Relaxed point defects in RuTaO4 (P-421m)

Each is one defect in a periodic cell, named by the atoms that it adds and removes. Nearby atoms may have rearranged, and its site needn't be the most stable one. Unless it was free, the lattice is the bulk crystal's, which may come from another functional.

One O vacancy (O63Ru16Ta16), relaxed in r2SCAN:
95
Lattice="0 -9.5421 5.8779 -9.5421 0 5.8779 -9.5421 0 -5.8779" pbc="T T T"
Ta -7.158 -0.002 -3.769
O -10.514 -1.423 -3.632
O -10.99 -3.795 -2.242
O -12.889 -0.961 -2.248
O -8.136 -0.968 -2.241
Ta -9.545 -2.404 -2.094
O -10.528 -6.095 -0.781
O -13.35 -3.404 -0.795
O -15.332 -1.423 -0.795
O -10.549 -1.373 -0.781
O -5.796 -1.395 -0.778
Ru -11.954 -4.768 -0.673
O -8.598 -3.448 -0.736
Ru -16.696 -0.026 -0.673
Ru -7.166 -0.006 -0.664
Ru -7.286 -4.901 -0.509
Ru -9.373 -6.987 0.6
Ru -14.315 -2.387 0.668
Ru -9.571 -2.387 0.666
Ru -4.8 -2.414 0.654
O -10.878 -8.493 0.769
O -12.935 -5.781 0.777
O -15.703 -3.775 0.777
O -6.205 -3.82 0.791
O -10.972 -3.74 0.773
O -17.708 -1.007 0.777
O -12.931 -1.003 0.777
O -8.174 -1.016 0.776
O -3.404 -1.019 0.762
Ta -11.895 -9.509 2.037
Ta -16.682 -4.754 2.141
Ta -11.929 -4.772 2.109
Ta -2.385 -4.788 2.097
Ta -11.931 -0.004 2.112
Ta -7.173 0 2.097
O -13.35 -8.129 2.246
O -8.52 -8.054 2.197
O -5.804 -6.255 2.216
O -15.284 -6.198 2.247
O -10.44 -6.134 2.197
Ta -7.181 -4.796 2.17
O -18.126 -3.356 2.247
O -13.343 -3.356 2.238
O -8.64 -3.418 2.216
O -3.812 -3.366 2.221
O -15.283 -1.416 2.238
O -10.515 -1.413 2.245
O -5.752 -1.426 2.221
O -15.723 -8.605 3.636
O -10.962 -8.576 3.616
O -6.188 -8.594 3.649
O -12.896 -5.751 3.637
O -3.367 -5.75 3.623
O -15.728 -3.8 3.62
O -10.979 -3.802 3.649
O -6.194 -3.809 3.563
O -12.893 -0.966 3.647
O -8.136 -0.982 3.623
O -8.145 -5.759 3.654
O -17.666 -5.738 3.669
Ta -4.726 -2.341 3.73
Ta -14.332 -7.16 3.784
Ta -9.561 -7.175 3.752
Ta -4.777 -7.169 3.769
Ta -14.338 -2.41 3.77
Ta -9.555 -2.391 3.769
O -13.3 -8.163 5.097
O -8.545 -8.163 5.088
O -3.77 -8.162 5.102
O -18.023 -8.143 5.097
O -15.376 -6.212 5.142
O -10.548 -6.159 5.088
O -5.775 -6.151 5.091
O -13.322 -3.41 5.1
O -8.537 -3.389 5.091
O -10.548 -1.384 5.102
Ru -11.924 -9.538 5.208
Ru -2.381 -9.538 5.216
Ru -11.934 -4.78 5.214
Ru -7.153 -4.768 5.19
Ru -14.315 -7.186 6.544
Ru -4.775 -7.16 6.545
Ru -9.534 -7.148 6.539
Ru -9.546 -2.39 6.545
O -15.668 -8.587 6.651
O -10.919 -8.534 6.659
O -6.157 -8.54 6.652
O -12.944 -5.788 6.654
O -8.144 -5.759 6.662
O -10.925 -3.772 6.652
O -13.341 -8.129 8.122
O -8.573 -8.115 8.118
O -10.5 -6.187 8.118
O -10.954 -8.568 9.539
Ta -9.534 -7.149 9.664
